Relaxed structures from a DFT study of an adlayer of N(CH3)2 on Mo(110)

They can include metastable forms and reference structures, such as a clean host or a free molecule. Learned potentials proposed many of the starting structures, and made any amorphous part.

A slab (C2H6Mo64N), relaxed in rev-vdW-DF2 with the first 32 atoms held:
73
Lattice="10.9074 0 0 -3.6358 10.2836 0 0 0 25" pbc="T T F"
Mo 0 0 6
Mo 2.727 0 6
Mo 5.454 0 6
Mo 8.181 0 6
Mo -0.909 2.571 6
Mo 1.818 2.571 6
Mo 4.545 2.571 6
Mo 7.272 2.571 6
Mo -1.818 5.142 6
Mo 0.909 5.142 6
Mo 3.636 5.142 6
Mo 6.363 5.142 6
Mo -2.727 7.713 6
Mo 0 7.713 6
Mo 2.727 7.713 6
Mo 5.454 7.713 6
Mo 0.909 1.285 8.226
Mo 3.636 1.285 8.226
Mo 6.363 1.285 8.226
Mo 9.089 1.285 8.226
Mo 0 3.856 8.226
Mo 2.727 3.856 8.226
Mo 5.454 3.856 8.226
Mo 8.181 3.856 8.226
Mo -0.909 6.427 8.226
Mo 1.818 6.427 8.226
Mo 4.545 6.427 8.226
Mo 7.272 6.427 8.226
Mo -1.818 8.998 8.226
Mo 0.909 8.998 8.226
Mo 3.636 8.998 8.226
Mo 6.363 8.998 8.226
Mo 8.18 0.003 10.448
Mo 7.272 2.568 10.448
Mo 0.001 0.003 10.465
Mo 2.731 0.002 10.467
Mo -0.91 2.576 10.459
Mo 1.814 2.569 10.467
Mo 4.544 2.568 10.465
Mo 0.908 5.144 10.463
Mo 3.623 5.141 10.456
Mo 6.352 5.154 10.478
Mo 9.081 5.152 10.465
Mo -2.714 7.713 10.456
Mo 0.001 7.71 10.463
Mo 2.735 7.702 10.465
Mo 5.464 7.701 10.479
Mo 1.819 10.279 10.459
Mo 0.919 1.291 12.601
Mo 3.625 1.28 12.601
Mo 6.376 1.264 12.595
Mo 9.076 1.307 12.595
Mo 5.447 3.819 12.562
Mo 8.195 3.841 12.59
Mo 0.006 3.859 12.6
Mo 2.701 3.868 12.603
Mo -0.951 6.437 12.604
Mo 1.859 6.418 12.604
Mo -1.792 8.986 12.603
Mo 0.903 8.996 12.6
Mo 3.622 9.014 12.59
Mo 6.37 9.036 12.562
Mo 7.268 6.374 12.695
Mo 4.548 6.48 12.695
N 5.908 6.424 14.426
H 5.827 4.287 14.754
H 5.986 8.558 14.761
C 5.866 5.247 15.315
C 5.951 7.597 15.32
H 6.776 5.186 15.941
H 5.042 7.653 15.95
H 4.977 5.283 15.97
H 6.842 7.56 15.972

A slab (C2H6Mo64N), relaxed in rev-vdW-DF2 with the first 32 atoms held:
73
Lattice="10.9074 0 0 -3.6358 10.2836 0 0 0 25" pbc="T T F"
Mo 0 0 6
Mo 2.727 0 6
Mo 5.454 0 6
Mo 8.181 0 6
Mo -0.909 2.571 6
Mo 1.818 2.571 6
Mo 4.545 2.571 6
Mo 7.272 2.571 6
Mo -1.818 5.142 6
Mo 0.909 5.142 6
Mo 3.636 5.142 6
Mo 6.363 5.142 6
Mo -2.727 7.713 6
Mo 0 7.713 6
Mo 2.727 7.713 6
Mo 5.454 7.713 6
Mo 0.909 1.285 8.226
Mo 3.636 1.285 8.226
Mo 6.363 1.285 8.226
Mo 9.089 1.285 8.226
Mo 0 3.856 8.226
Mo 2.727 3.856 8.226
Mo 5.454 3.856 8.226
Mo 8.181 3.856 8.226
Mo -0.909 6.427 8.226
Mo 1.818 6.427 8.226
Mo 4.545 6.427 8.226
Mo 7.272 6.427 8.226
Mo -1.818 8.998 8.226
Mo 0.909 8.998 8.226
Mo 3.636 8.998 8.226
Mo 6.363 8.998 8.226
Mo 4.529 2.549 10.422
Mo -2.712 7.735 10.422
Mo 2.727 0 10.465
Mo 5.451 0.002 10.462
Mo 8.181 0 10.462
Mo -0.91 2.571 10.454
Mo 1.82 2.569 10.461
Mo 7.255 2.578 10.476
Mo 0.909 5.142 10.462
Mo 3.648 5.128 10.475
Mo 6.363 5.142 10.49
Mo 9.077 5.156 10.476
Mo -0.002 7.715 10.462
Mo 2.728 7.712 10.454
Mo 5.471 7.706 10.475
Mo -3.633 10.282 10.461
Mo 0.905 1.288 12.597
Mo 3.651 1.307 12.6
Mo 6.343 1.32 12.598
Mo 9.097 1.263 12.602
Mo 2.767 3.849 12.598
Mo 8.288 3.78 12.603
Mo 0.024 3.857 12.602
Mo -0.949 6.434 12.598
Mo 1.794 6.427 12.603
Mo 4.437 6.503 12.603
Mo -1.834 8.976 12.6
Mo 0.913 8.995 12.597
Mo 3.627 9.021 12.602
Mo 6.383 8.963 12.598
Mo 5.479 3.894 12.698
Mo 7.245 6.391 12.698
N 6.365 5.14 14.334
H 8.125 3.872 14.716
H 4.601 6.398 14.717
C 7.325 4.461 15.233
C 5.407 5.819 15.234
H 6.804 3.731 15.879
H 4.877 5.084 15.867
H 7.863 5.196 15.859
H 5.925 6.558 15.873

A slab (C4H12Mo64N2), relaxed in rev-vdW-DF2 with the first 32 atoms held:
82
Lattice="10.9074 0 0 -3.6358 10.2836 0 0 0 25" pbc="T T F"
Mo 0 0 6
Mo 2.727 0 6
Mo 5.454 0 6
Mo 8.181 0 6
Mo -0.909 2.571 6
Mo 1.818 2.571 6
Mo 4.545 2.571 6
Mo 7.272 2.571 6
Mo -1.818 5.142 6
Mo 0.909 5.142 6
Mo 3.636 5.142 6
Mo 6.363 5.142 6
Mo -2.727 7.713 6
Mo 0 7.713 6
Mo 2.727 7.713 6
Mo 5.454 7.713 6
Mo 0.909 1.285 8.226
Mo 3.636 1.285 8.226
Mo 6.363 1.285 8.226
Mo 9.089 1.285 8.226
Mo 0 3.856 8.226
Mo 2.727 3.856 8.226
Mo 5.454 3.856 8.226
Mo 8.181 3.856 8.226
Mo -0.909 6.427 8.226
Mo 1.818 6.427 8.226
Mo 4.545 6.427 8.226
Mo 7.272 6.427 8.226
Mo -1.818 8.998 8.226
Mo 0.909 8.998 8.226
Mo 3.636 8.998 8.226
Mo 6.363 8.998 8.226
Mo 1.816 2.576 10.447
Mo 0.911 5.137 10.447
Mo 5.452 7.717 10.448
Mo 4.547 10.279 10.447
Mo 4.533 2.574 10.459
Mo 7.265 2.583 10.482
Mo 9.99 2.578 10.461
Mo -1.806 5.139 10.459
Mo 3.644 5.135 10.461
Mo 6.369 5.13 10.482
Mo -0.007 7.725 10.482
Mo 2.719 7.72 10.461
Mo 8.169 7.716 10.459
Mo -3.628 10.277 10.461
Mo -0.902 10.271 10.482
Mo 1.829 10.281 10.459
Mo 6.375 1.24 12.565
Mo 0.896 1.307 12.591
Mo 3.623 1.331 12.564
Mo 9.102 1.265 12.591
Mo -0.02 3.841 12.602
Mo 2.746 3.872 12.602
Mo -0.896 6.382 12.565
Mo 1.83 6.407 12.591
Mo 4.532 6.448 12.591
Mo 7.259 6.473 12.564
Mo 3.616 8.983 12.602
Mo 6.382 9.014 12.602
Mo 8.169 3.798 12.698
Mo 5.465 3.915 12.697
Mo 0.898 8.94 12.697
Mo -1.807 9.057 12.697
N 6.816 3.856 14.439
N -0.455 8.999 14.439
H 3.291 0.85 14.768
H 6.706 1.724 14.771
H 6.923 5.989 14.769
H -0.555 6.867 14.772
C 6.754 2.683 15.33
C 6.875 5.029 15.328
C -0.517 7.828 15.331
C -0.396 10.173 15.328
H 7.659 2.613 15.963
H 5.861 2.735 15.981
H 7.768 4.979 15.981
H 5.97 5.101 15.96
H 0.385 7.762 15.969
H -1.413 7.876 15.977
H 0.493 10.122 15.984
H -1.304 10.246 15.957

A slab (C4H12Mo64N2), relaxed in rev-vdW-DF2 with the first 32 atoms held:
82
Lattice="10.9074 0 0 -3.6358 10.2836 0 0 0 25" pbc="T T F"
Mo 0 0 6
Mo 2.727 0 6
Mo 5.454 0 6
Mo 8.181 0 6
Mo -0.909 2.571 6
Mo 1.818 2.571 6
Mo 4.545 2.571 6
Mo 7.272 2.571 6
Mo -1.818 5.142 6
Mo 0.909 5.142 6
Mo 3.636 5.142 6
Mo 6.363 5.142 6
Mo -2.727 7.713 6
Mo 0 7.713 6
Mo 2.727 7.713 6
Mo 5.454 7.713 6
Mo 0.909 1.285 8.226
Mo 3.636 1.285 8.226
Mo 6.363 1.285 8.226
Mo 9.089 1.285 8.226
Mo 0 3.856 8.226
Mo 2.727 3.856 8.226
Mo 5.454 3.856 8.226
Mo 8.181 3.856 8.226
Mo -0.909 6.427 8.226
Mo 1.818 6.427 8.226
Mo 4.545 6.427 8.226
Mo 7.272 6.427 8.226
Mo -1.818 8.998 8.226
Mo 0.909 8.998 8.226
Mo 3.636 8.998 8.226
Mo 6.363 8.998 8.226
Mo 2.721 0.013 10.465
Mo 5.456 0.005 10.468
Mo 10.896 0.015 10.466
Mo -0.898 2.557 10.466
Mo 1.831 2.573 10.451
Mo 4.543 2.566 10.468
Mo 7.278 2.559 10.466
Mo 3.638 5.147 10.468
Mo 6.35 5.14 10.451
Mo 0.903 5.154 10.465
Mo 9.078 5.157 10.466
Mo -2.716 7.698 10.466
Mo 0.013 7.715 10.451
Mo 2.725 7.708 10.468
Mo 5.46 7.701 10.466
Mo 4.532 10.282 10.451
Mo 3.602 1.306 12.61
Mo 6.398 1.267 12.609
Mo 2.753 3.847 12.6
Mo 8.161 3.835 12.553
Mo 0.019 3.881 12.553
Mo 5.429 3.868 12.601
Mo 1.784 6.448 12.609
Mo 4.58 6.409 12.609
Mo -1.799 9.023 12.553
Mo 0.935 8.989 12.6
Mo 3.611 9.009 12.601
Mo 6.343 8.976 12.553
Mo 0.907 1.232 12.694
Mo 9.094 1.341 12.695
Mo -0.911 6.374 12.694
Mo 7.276 6.483 12.695
N -0.452 1.294 14.433
N -2.269 6.435 14.433
H -0.224 3.414 14.764
H 8.412 4.318 14.775
H -2.043 8.555 14.764
H 6.596 9.461 14.775
C 10.348 0.132 15.33
C -0.339 2.46 15.323
C 8.529 5.273 15.33
C -2.157 7.601 15.323
H 0.344 0.026 15.96
H 9.463 0.23 15.987
H 0.548 2.366 15.977
H 9.666 2.57 15.955
H -1.473 5.167 15.959
H 7.646 5.371 15.989
H -1.269 7.507 15.975
H 7.849 7.711 15.956

A slab (C4H12Mo64N2), relaxed in rev-vdW-DF2 with the first 32 atoms held:
82
Lattice="10.9074 0 0 -3.6358 10.2836 0 0 0 25" pbc="T T F"
Mo 0 0 6
Mo 2.727 0 6
Mo 5.454 0 6
Mo 8.181 0 6
Mo -0.909 2.571 6
Mo 1.818 2.571 6
Mo 4.545 2.571 6
Mo 7.272 2.571 6
Mo -1.818 5.142 6
Mo 0.909 5.142 6
Mo 3.636 5.142 6
Mo 6.363 5.142 6
Mo -2.727 7.713 6
Mo 0 7.713 6
Mo 2.727 7.713 6
Mo 5.454 7.713 6
Mo 0.909 1.285 8.226
Mo 3.636 1.285 8.226
Mo 6.363 1.285 8.226
Mo 9.089 1.285 8.226
Mo 0 3.856 8.226
Mo 2.727 3.856 8.226
Mo 5.454 3.856 8.226
Mo 8.181 3.856 8.226
Mo -0.909 6.427 8.226
Mo 1.818 6.427 8.226
Mo 4.545 6.427 8.226
Mo 7.272 6.427 8.226
Mo -1.818 8.998 8.226
Mo 0.909 8.998 8.226
Mo 3.636 8.998 8.226
Mo 6.363 8.998 8.226
Mo 1.82 2.575 10.451
Mo 4.543 2.569 10.462
Mo 7.274 2.575 10.451
Mo 9.997 2.569 10.462
Mo -1.816 5.143 10.462
Mo 0.907 5.138 10.451
Mo 3.637 5.143 10.462
Mo 6.36 5.138 10.451
Mo -0.009 7.727 10.476
Mo 2.71 7.725 10.463
Mo 5.445 7.727 10.476
Mo 8.164 7.725 10.463
Mo -3.619 10.272 10.463
Mo -0.9 10.27 10.476
Mo 1.835 10.272 10.463
Mo 4.553 10.27 10.476
Mo 0.915 1.296 12.588
Mo 3.635 1.319 12.565
Mo 6.369 1.296 12.588
Mo 9.088 1.319 12.565
Mo 0.023 3.841 12.598
Mo 5.476 3.841 12.598
Mo 2.704 3.872 12.598
Mo 8.158 3.872 12.598
Mo -0.907 6.394 12.565
Mo 1.812 6.417 12.588
Mo 4.547 6.394 12.565
Mo 7.266 6.417 12.588
Mo 0.921 8.943 12.703
Mo 6.375 8.943 12.703
Mo -1.831 9.053 12.703
Mo 3.623 9.053 12.703
N -0.455 8.995 14.435
N 4.999 8.996 14.435
H 3.263 0.844 14.775
H 8.716 0.846 14.773
H -0.534 6.859 14.766
H 4.921 6.861 14.768
C -0.496 7.821 15.324
C 4.958 7.823 15.325
C -0.416 10.166 15.33
C 5.038 10.168 15.328
H 0.413 7.762 15.953
H 5.867 7.766 15.954
H -1.386 7.856 15.98
H 4.068 7.858 15.981
H 0.471 10.125 15.989
H 5.926 10.128 15.987
H -1.327 10.222 15.955
H 4.127 10.225 15.955

A slab (C4H12Mo64N2), relaxed in rev-vdW-DF2 with the first 32 atoms held:
82
Lattice="10.9074 0 0 -3.6358 10.2836 0 0 0 25" pbc="T T F"
Mo 0 0 6
Mo 2.727 0 6
Mo 5.454 0 6
Mo 8.181 0 6
Mo -0.909 2.571 6
Mo 1.818 2.571 6
Mo 4.545 2.571 6
Mo 7.272 2.571 6
Mo -1.818 5.142 6
Mo 0.909 5.142 6
Mo 3.636 5.142 6
Mo 6.363 5.142 6
Mo -2.727 7.713 6
Mo 0 7.713 6
Mo 2.727 7.713 6
Mo 5.454 7.713 6
Mo 0.909 1.285 8.226
Mo 3.636 1.285 8.226
Mo 6.363 1.285 8.226
Mo 9.089 1.285 8.226
Mo 0 3.856 8.226
Mo 2.727 3.856 8.226
Mo 5.454 3.856 8.226
Mo 8.181 3.856 8.226
Mo -0.909 6.427 8.226
Mo 1.818 6.427 8.226
Mo 4.545 6.427 8.226
Mo 7.272 6.427 8.226
Mo -1.818 8.998 8.226
Mo 0.909 8.998 8.226
Mo 3.636 8.998 8.226
Mo 6.363 8.998 8.226
Mo 4.548 2.562 10.438
Mo 0.001 0.002 10.469
Mo -0.91 2.571 10.463
Mo 1.815 2.567 10.46
Mo 7.261 2.579 10.465
Mo 0.906 5.141 10.451
Mo 3.651 5.136 10.465
Mo 9.089 5.139 10.452
Mo 6.347 5.151 10.475
Mo -2.726 7.718 10.465
Mo -0.01 7.714 10.453
Mo 2.731 7.719 10.482
Mo 5.444 7.734 10.459
Mo -0.903 10.27 10.469
Mo 1.83 10.27 10.479
Mo 4.55 10.281 10.463
Mo 0.899 1.273 12.604
Mo 3.636 1.281 12.587
Mo 9.112 1.272 12.602
Mo 6.34 1.354 12.569
Mo 2.704 3.817 12.555
Mo -0.032 3.853 12.598
Mo 8.212 3.859 12.593
Mo -0.907 6.436 12.597
Mo 1.787 6.394 12.552
Mo 7.307 6.453 12.558
Mo -1.773 9.001 12.609
Mo 6.309 9.022 12.613
Mo 5.5 3.894 12.684
Mo 4.503 6.392 12.697
Mo 3.651 8.91 12.706
Mo 0.917 9.064 12.702
N 4.997 5.12 14.443
N 2.284 9.03 14.436
H 6.085 0.888 14.745
H 3.01 4.342 14.767
H 6.966 5.94 14.78
H 2.132 6.917 14.793
C 3.931 4.617 15.327
C 6.092 5.541 15.336
C 2.208 7.875 15.347
C 2.355 10.215 15.309
H 5.074 0.035 15.92
H 4.268 3.724 15.884
H 6.476 4.689 15.93
H 5.751 6.334 16.028
H 3.115 7.806 15.979
H 1.319 7.949 16.001
H 3.233 10.155 15.979
H 3.616 5.388 16.057

A slab (C6H18Mo64N3), relaxed in rev-vdW-DF2 with the first 32 atoms held:
91
Lattice="10.9074 0 0 -3.6358 10.2836 0 0 0 25" pbc="T T F"
Mo 0 0 6
Mo 2.727 0 6
Mo 5.454 0 6
Mo 8.181 0 6
Mo -0.909 2.571 6
Mo 1.818 2.571 6
Mo 4.545 2.571 6
Mo 7.272 2.571 6
Mo -1.818 5.142 6
Mo 0.909 5.142 6
Mo 3.636 5.142 6
Mo 6.363 5.142 6
Mo -2.727 7.713 6
Mo 0 7.713 6
Mo 2.727 7.713 6
Mo 5.454 7.713 6
Mo 0.909 1.285 8.226
Mo 3.636 1.285 8.226
Mo 6.363 1.285 8.226
Mo 9.089 1.285 8.226
Mo 0 3.856 8.226
Mo 2.727 3.856 8.226
Mo 5.454 3.856 8.226
Mo 8.181 3.856 8.226
Mo -0.909 6.427 8.226
Mo 1.818 6.427 8.226
Mo 4.545 6.427 8.226
Mo 7.272 6.427 8.226
Mo -1.818 8.998 8.226
Mo 0.909 8.998 8.226
Mo 3.636 8.998 8.226
Mo 6.363 8.998 8.226
Mo 4.549 2.568 10.444
Mo 0.919 5.141 10.443
Mo 0.003 0 10.454
Mo 1.806 2.577 10.461
Mo 7.249 2.576 10.461
Mo 9.988 2.582 10.479
Mo -1.811 5.129 10.468
Mo 3.654 5.134 10.466
Mo 6.358 5.138 10.479
Mo -2.729 7.718 10.451
Mo -0.012 7.717 10.456
Mo 2.735 7.72 10.486
Mo 5.443 7.733 10.455
Mo -0.902 10.273 10.465
Mo 1.826 10.27 10.483
Mo 4.548 10.278 10.466
Mo 1.805 6.388 12.55
Mo 7.289 6.475 12.549
Mo 9.097 1.238 12.561
Mo 0.915 1.252 12.595
Mo 3.636 1.285 12.587
Mo 6.325 1.357 12.578
Mo 2.674 3.828 12.563
Mo -0.9 6.469 12.556
Mo -1.792 9.026 12.608
Mo 6.329 8.996 12.608
Mo -0.026 3.794 12.687
Mo 5.534 3.889 12.696
Mo 8.21 3.914 12.695
Mo 4.5 6.381 12.702
Mo 3.645 8.902 12.707
Mo 0.921 9.068 12.703
N 2.283 9.015 14.445
N -1.347 3.865 14.453
N 4.979 5.103 14.454
H 6.112 0.864 14.761
H 9.41 1.738 14.789
H 3.008 4.266 14.759
H -1.247 5.995 14.78
H 6.908 5.976 14.81
H 2.105 6.9 14.789
C 9.513 2.693 15.345
C 3.916 4.575 15.324
C -1.21 5.034 15.337
C 2.19 7.857 15.347
C 2.369 10.193 15.323
C 6.051 5.54 15.362
H 5.087 0.024 15.932
H -0.464 2.599 15.938
H 4.271 3.694 15.89
H -0.254 4.998 15.892
H 8.653 2.766 16.039
H 6.447 4.69 15.952
H 3.571 5.34 16.047
H 3.095 7.77 15.981
H 1.301 7.938 16.002
H 3.244 10.115 15.996
H 8.869 5.082 16.071
H 5.682 6.316 16.061

A slab (C6H18Mo64N3), relaxed in rev-vdW-DF2 with the first 32 atoms held:
91
Lattice="10.9074 0 0 -3.6358 10.2836 0 0 0 25" pbc="T T F"
Mo 0 0 6
Mo 2.727 0 6
Mo 5.454 0 6
Mo 8.181 0 6
Mo -0.909 2.571 6
Mo 1.818 2.571 6
Mo 4.545 2.571 6
Mo 7.272 2.571 6
Mo -1.818 5.142 6
Mo 0.909 5.142 6
Mo 3.636 5.142 6
Mo 6.363 5.142 6
Mo -2.727 7.713 6
Mo 0 7.713 6
Mo 2.727 7.713 6
Mo 5.454 7.713 6
Mo 0.909 1.285 8.226
Mo 3.636 1.285 8.226
Mo 6.363 1.285 8.226
Mo 9.089 1.285 8.226
Mo 0 3.856 8.226
Mo 2.727 3.856 8.226
Mo 5.454 3.856 8.226
Mo 8.181 3.856 8.226
Mo -0.909 6.427 8.226
Mo 1.818 6.427 8.226
Mo 4.545 6.427 8.226
Mo 7.272 6.427 8.226
Mo -1.818 8.998 8.226
Mo 0.909 8.998 8.226
Mo 3.636 8.998 8.226
Mo 6.363 8.998 8.226
Mo 1.83 2.576 10.441
Mo -1.806 5.142 10.444
Mo 8.169 7.712 10.444
Mo 4.532 10.279 10.441
Mo 0 0.005 10.477
Mo 5.465 0.002 10.463
Mo 4.533 2.569 10.463
Mo 7.274 2.575 10.487
Mo 9.998 2.566 10.477
Mo 0.912 5.136 10.451
Mo 3.646 5.137 10.464
Mo 6.369 5.128 10.477
Mo -0.006 7.726 10.477
Mo 2.717 7.717 10.464
Mo 5.451 7.719 10.451
Mo -0.911 10.28 10.486
Mo 6.413 1.236 12.569
Mo 3.585 1.335 12.569
Mo -0.011 3.872 12.557
Mo 2.768 3.865 12.61
Mo -0.914 6.403 12.56
Mo 1.838 6.409 12.594
Mo 4.524 6.446 12.594
Mo 7.277 6.452 12.56
Mo 3.595 8.99 12.61
Mo 6.374 8.982 12.557
Mo 0.887 1.249 12.689
Mo 9.112 1.322 12.689
Mo 8.151 3.816 12.694
Mo 5.457 3.922 12.691
Mo 0.905 8.933 12.691
Mo -1.789 9.039 12.693
N 6.791 3.84 14.448
N -0.428 9.017 14.448
N -0.454 1.286 14.453
H 3.302 0.874 14.752
H 6.698 1.7 14.754
H -0.379 3.417 14.779
H 6.929 5.961 14.804
H -0.566 6.897 14.805
H 6.743 9.438 14.779
C 10.371 0.115 15.34
C -0.372 2.457 15.34
C 6.659 2.661 15.317
C -0.295 10.197 15.315
C 6.825 5.002 15.353
C -0.462 7.856 15.354
H 9.446 0.143 15.947
H 0.553 2.428 15.947
H 5.704 2.688 15.876
H 5.889 5.085 15.938
H 0.475 7.774 15.939
H 0.659 10.171 15.874
H 0.332 0.066 16.027
H 9.667 2.506 16.026
H 7.491 2.602 16.047
H -1.128 10.258 16.045
H 7.68 4.925 16.054
H -1.317 7.933 16.055

A slab (C6H18Mo64N3), relaxed in rev-vdW-DF2 with the first 32 atoms held:
91
Lattice="10.9074 0 0 -3.6358 10.2836 0 0 0 25" pbc="T T F"
Mo 0 0 6
Mo 2.727 0 6
Mo 5.454 0 6
Mo 8.181 0 6
Mo -0.909 2.571 6
Mo 1.818 2.571 6
Mo 4.545 2.571 6
Mo 7.272 2.571 6
Mo -1.818 5.142 6
Mo 0.909 5.142 6
Mo 3.636 5.142 6
Mo 6.363 5.142 6
Mo -2.727 7.713 6
Mo 0 7.713 6
Mo 2.727 7.713 6
Mo 5.454 7.713 6
Mo 0.909 1.285 8.226
Mo 3.636 1.285 8.226
Mo 6.363 1.285 8.226
Mo 9.089 1.285 8.226
Mo 0 3.856 8.226
Mo 2.727 3.856 8.226
Mo 5.454 3.856 8.226
Mo 8.181 3.856 8.226
Mo -0.909 6.427 8.226
Mo 1.818 6.427 8.226
Mo 4.545 6.427 8.226
Mo 7.272 6.427 8.226
Mo -1.818 8.998 8.226
Mo 0.909 8.998 8.226
Mo 3.636 8.998 8.226
Mo 6.363 8.998 8.226
Mo 1.819 2.577 10.452
Mo 4.53 2.572 10.456
Mo 7.263 2.586 10.469
Mo 9.99 2.58 10.463
Mo -1.803 5.141 10.455
Mo 0.908 5.135 10.452
Mo 3.644 5.133 10.462
Mo 6.372 5.127 10.469
Mo -0.006 7.728 10.481
Mo 2.708 7.724 10.458
Mo 5.443 7.73 10.464
Mo 8.166 7.727 10.465
Mo -3.617 10.273 10.458
Mo -0.903 10.269 10.481
Mo 1.833 10.27 10.464
Mo 4.556 10.266 10.464
Mo 6.36 1.256 12.55
Mo 7.275 6.457 12.55
Mo 0.913 1.298 12.586
Mo 3.62 1.328 12.564
Mo 9.106 1.302 12.555
Mo -0.013 3.85 12.607
Mo 2.741 3.863 12.607
Mo -0.893 6.384 12.564
Mo 1.814 6.415 12.586
Mo 4.529 6.411 12.554
Mo 8.168 3.795 12.694
Mo 5.466 3.918 12.694
Mo 0.917 8.934 12.709
Mo 6.372 8.943 12.707
Mo -1.826 9.064 12.709
Mo 3.627 9.053 12.707
N 6.818 3.854 14.441
N -0.454 9 14.447
N 5 8.996 14.445
H 3.3 0.847 14.78
H 8.856 0.83 14.785
H 6.581 1.736 14.77
H 7.056 5.969 14.776
H -0.567 6.87 14.779
H 4.779 6.878 14.782
C 6.692 2.69 15.329
C 6.94 5.015 15.334
C -0.518 7.829 15.337
C 4.895 7.832 15.337
C -0.391 10.171 15.338
C 5.106 10.159 15.339
H 7.586 2.575 15.973
H 5.798 2.789 15.976
H 7.83 4.912 15.986
H 6.042 5.128 15.973
H 5.801 7.726 15.967
H 0.386 7.757 15.973
H -1.412 7.88 15.99
H 4.011 7.926 15.997
H 0.499 10.117 15.994
H 5.992 10.064 15.996
H -1.298 10.246 15.97
H 4.203 10.263 15.973

A slab (C6H18Mo64N3), relaxed in rev-vdW-DF2 with the first 32 atoms held:
91
Lattice="10.9074 0 0 -3.6358 10.2836 0 0 0 25" pbc="T T F"
Mo 0 0 6
Mo 2.727 0 6
Mo 5.454 0 6
Mo 8.181 0 6
Mo -0.909 2.571 6
Mo 1.818 2.571 6
Mo 4.545 2.571 6
Mo 7.272 2.571 6
Mo -1.818 5.142 6
Mo 0.909 5.142 6
Mo 3.636 5.142 6
Mo 6.363 5.142 6
Mo -2.727 7.713 6
Mo 0 7.713 6
Mo 2.727 7.713 6
Mo 5.454 7.713 6
Mo 0.909 1.285 8.226
Mo 3.636 1.285 8.226
Mo 6.363 1.285 8.226
Mo 9.089 1.285 8.226
Mo 0 3.856 8.226
Mo 2.727 3.856 8.226
Mo 5.454 3.856 8.226
Mo 8.181 3.856 8.226
Mo -0.909 6.427 8.226
Mo 1.818 6.427 8.226
Mo 4.545 6.427 8.226
Mo 7.272 6.427 8.226
Mo -1.818 8.998 8.226
Mo 0.909 8.998 8.226
Mo 3.636 8.998 8.226
Mo 6.363 8.998 8.226
Mo 4.552 2.559 10.44
Mo 9.087 5.142 10.437
Mo -0.013 7.718 10.449
Mo 8.174 0 10.455
Mo 10.9 0.013 10.485
Mo -0.897 2.559 10.479
Mo 1.829 2.568 10.455
Mo 7.271 2.569 10.466
Mo 0.906 5.144 10.454
Mo 3.653 5.139 10.468
Mo 6.346 5.148 10.472
Mo -2.725 7.715 10.452
Mo 2.726 7.718 10.486
Mo 5.442 7.732 10.462
Mo -0.908 10.279 10.472
Mo 1.83 10.272 10.477
Mo 3.603 1.288 12.592
Mo 6.377 1.344 12.566
Mo 2.724 3.805 12.553
Mo -0.026 3.893 12.561
Mo 8.198 3.874 12.582
Mo 1.793 6.401 12.557
Mo 7.318 6.431 12.551
Mo -0.916 6.455 12.602
Mo -1.75 8.983 12.604
Mo 6.306 8.986 12.564
Mo 0.9 1.223 12.697
Mo 9.114 1.337 12.696
Mo 5.501 3.898 12.69
Mo 4.491 6.385 12.698
Mo 3.63 8.921 12.697
Mo 0.924 9.066 12.705
N -0.444 1.255 14.447
N 2.281 9.042 14.449
N 4.984 5.122 14.453
H 6.065 0.897 14.753
H -0.356 3.381 14.797
H 3.003 4.328 14.767
H 6.938 5.964 14.801
H 2.132 6.929 14.802
H 6.752 9.4 14.753
C 10.429 0.072 15.322
C -0.389 2.418 15.35
C 3.919 4.61 15.331
C 2.339 10.227 15.319
C 6.069 5.552 15.353
C 2.207 7.887 15.357
H 0.435 0.005 15.944
H 5.053 0.042 15.925
H 4.261 3.72 15.889
H 6.457 4.703 15.949
H 9.544 0.101 15.987
H 0.508 2.369 15.996
H 9.616 2.469 15.991
H 5.712 6.34 16.045
H 3.116 7.817 15.988
H 1.319 7.959 16.014
H 3.211 10.171 16
H 3.596 5.379 16.06
